Relaxed structures from a DFT study of Si substituting for Co at the Σ5 (310)[001] symmetric tilt grain boundary in fluorite CoSi2

They can include metastable forms and reference structures, such as a clean host or a free molecule. Learned potentials proposed many of the starting structures, and made any amorphous part.

A slab (Co57Si117, net moment 0.4 μB), relaxed in r2SCAN with the first 30 atoms held:
174
Lattice="10.6311 0 0 0 8.4046 0 0 0 37.41" pbc="T T F"
Co 8.067 4.074 16.045
Si 1.344 8.139 16.164
Si 9.346 8.125 16.172
Si 1.404 2.187 16.713
Si 9.239 2.201 16.705
Co 5.44 6.574 16.734
Si 6.723 2.365 16.77
Si 3.931 2.54 16.78
Co 0.066 6.302 16.896
Co 10.599 3.744 17.556
Si 6.369 4.648 17.812
Co 4.032 4.795 17.834
Si 8.862 5.316 17.937
Co 2.718 0.79 18.036
Si 1.79 5.16 17.973
Si 3.649 7.077 18.015
Si 7.239 7.159 17.986
Co 8.003 0.861 18.071
Si 0.05 6.97 18.975
Si 9.291 2.719 19.149
Si 6.713 2.516 19.182
Si 1.285 2.681 19.154
Si 3.923 2.696 19.159
Co 5.461 6.512 19.225
Co 7.825 4.416 19.842
Si 6.624 0.042 19.986
Si 4.031 0.055 19.976
Si 9.226 0.244 19.969
Si 1.411 0.268 19.961
Co 2.617 4.339 19.97
Si 10.623 1.451 6.503
Co 5.287 1.533 6.809
Si 9.371 5.75 6.824
Si 1.227 5.724 6.863
Si 3.936 5.681 6.882
Co 2.613 4.084 7.545
Co 7.977 4.1 7.561
Si 1.393 8.198 7.587
Si 9.22 8.18 7.566
Si 3.965 8.306 7.597
Si 6.634 8.349 7.655
Co 5.323 6.604 8.299
Si 1.301 2.383 8.418
Si 3.968 2.436 8.4
Si 6.642 2.422 8.401
Si 9.284 2.43 8.398
Co -0.001 6.637 8.54
Si 3.979 4.899 9.248
Si 6.645 4.932 9.205
Si 9.268 4.924 9.246
Co 2.662 0.712 9.265
Co 7.988 0.728 9.275
Si 1.341 4.91 9.271
Co 5.308 3.254 10.104
Co 10.616 3.251 10.077
Si 4.024 7.426 10.056
Si 6.633 7.428 10.065
Si 1.349 7.46 10.143
Si 9.289 7.468 10.154
Si 1.318 1.562 10.93
Si 3.994 1.557 10.922
Si 6.642 1.575 10.929
Si 9.314 1.562 10.945
Co 2.695 5.77 10.935
Co 7.941 5.766 10.937
Si 1.345 4.071 11.759
Si 3.99 4.078 11.796
Si 6.628 4.087 11.776
Si 9.278 4.071 11.752
Co 0.016 8.284 11.821
Co 5.321 8.27 11.762
Co 2.665 2.381 12.606
Co 7.961 2.402 12.621
Si 1.354 6.593 12.634
Si 9.294 6.6 12.62
Si 3.992 6.599 12.668
Si 6.652 6.605 12.656
Si 9.287 0.722 13.433
Co 10.615 4.896 13.412
Si 1.371 0.693 13.461
Si 4.014 0.726 13.472
Si 6.625 0.729 13.463
Co 5.31 4.906 13.507
Si 1.278 3.176 14.248
Si 9.323 3.198 14.279
Si 3.928 3.255 14.292
Si 6.683 3.259 14.304
Co 8.012 7.484 14.347
Co 2.679 7.458 14.373
Si 6.72 5.722 15.085
Si 9.321 5.747 15.105
Si 1.323 5.762 15.054
Co 10.624 1.396 15.156
Co 5.31 1.635 15.222
Si 3.959 5.67 15.24
Si 6.65 8.33 15.946
Co 2.46 4.046 15.96
Si 4.025 8.332 15.982
Co 5.303 1.789 20.725
Co 10.595 1.863 20.808
Si 1.341 6.003 20.832
Si 9.25 6.012 20.798
Si 3.961 5.982 20.879
Si 6.675 6.021 21.014
Si 9.231 3.542 21.62
Co 2.643 7.732 21.638
Si 1.318 3.529 21.665
Si 3.974 3.486 21.671
Si 6.604 3.495 21.657
Co 7.993 7.736 21.683
Si 1.3 1 22.499
Si 3.981 1.003 22.499
Si 6.619 0.993 22.504
Si 9.299 1.014 22.516
Co 10.581 5.2 22.465
Co 5.296 5.161 22.561
Co 2.637 2.671 23.336
Co 7.948 2.684 23.32
Si 1.295 6.884 23.321
Si 3.972 6.88 23.33
Si 6.64 6.88 23.388
Si 9.278 6.879 23.381
Co 5.301 0.157 24.185
Co 10.608 0.16 24.182
Si 3.958 4.333 24.212
Si 6.638 4.345 24.215
Si 1.288 4.36 24.176
Si 9.28 4.357 24.18
Si 1.296 1.846 25.012
Si 3.973 1.843 25.031
Si 6.638 1.831 25.03
Si 9.266 1.838 25.032
Co 2.632 6.053 24.994
Co 7.954 6.025 25.077
Co 5.326 3.518 25.902
Co 10.586 3.518 25.902
Si 1.319 7.736 25.851
Si 3.965 7.723 25.853
Si 6.615 7.726 25.891
Si 9.264 7.752 25.869
Co 2.63 0.997 26.703
Si 1.28 5.244 26.664
Si 3.986 5.242 26.651
Si 9.262 5.183 26.747
Co 7.941 1.012 26.75
Si 6.653 5.179 26.754
Si 1.29 2.635 27.55
Si 3.99 2.647 27.542
Co 10.608 6.933 27.505
Si 6.6 2.682 27.597
Si 9.298 2.665 27.593
Co 5.277 6.899 27.602
Co 2.651 4.345 28.201
Si 3.903 0.149 28.391
Si 1.279 0.201 28.422
Si 6.62 0.189 28.422
Si 9.252 0.191 28.493
Co 7.985 4.309 28.572
Si 6.599 6.091 29.137
Si 9.322 6.13 29.106
Si 1.203 5.878 29.228
Si 3.875 6.011 29.233
Co 10.62 1.899 29.319
Co 5.204 1.847 29.381
Si 1.505 3.446 29.952
Si 3.874 3.613 30.001
Si 6.462 3.539 30.113
Co 2.511 7.624 30.062
Co 7.877 7.56 30.127
Si 8.75 2.693 30.258
Co 10.134 4.424 30.356
Si 3.699 0.951 30.723
Si 6.859 1.081 30.77
Si 7.989 5.218 31.02
